Relaxed structures: Ba2CuSe3

In Ba2CuSe3, every Se atom was replaced by S or Te. Each began in the structure of Ba2CuSe3, and the atoms and the lattice relaxed within its symmetry.

Ba2CuSe3 (P-6), spin-polarized, unstable to distortion according to a learned potential, relaxed in PBE (GPAW):
{"group": "P-6", "cell": {"a": 7.563, "c": 4.894}, "sites": [["Ba", "1c", "1/3", "2/3", 0], ["Ba", "1f", "2/3", "1/3", 0.5], ["Cu", "1b", 0, 0, 0.5], ["Se", "3k", 0.0827, 0.3431, 0.5]]}

Ba2CuS3 (P-6), spin-polarized, unstable to distortion according to a learned potential, relaxed in PBE (GPAW):
{"group": "P-6", "cell": {"a": 7.254, "c": 4.676}, "sites": [["Ba", "1c", "1/3", "2/3", 0], ["Ba", "1f", "2/3", "1/3", 0.5], ["Cu", "1b", 0, 0, 0.5], ["S", "3k", 0.0797, 0.3383, 0.5]]}

Ba2CuTe3 (P-6), unstable to distortion according to a learned potential, relaxed in PBE (GPAW):
{"group": "P-6", "cell": {"a": 8.065, "c": 5.254}, "sites": [["Ba", "1c", "1/3", "2/3", 0], ["Ba", "1f", "2/3", "1/3", 0.5], ["Cu", "1b", 0, 0, 0.5], ["Te", "3k", 0.0877, 0.3467, 0.5]]}

Ba2CuS3 (P-6), held on the lattice of Ba2CuSe3, spin-polarized, relaxed in PBE (GPAW):
{"group": "P-6", "cell": {"a": 7.562, "c": 4.894}, "sites": [["Ba", "1c", "1/3", "2/3", 0], ["Ba", "1f", "2/3", "1/3", 0.5], ["Cu", "1b", 0, 0, 0.5], ["S", "3k", 0.0687, 0.3308, 0.5]]}
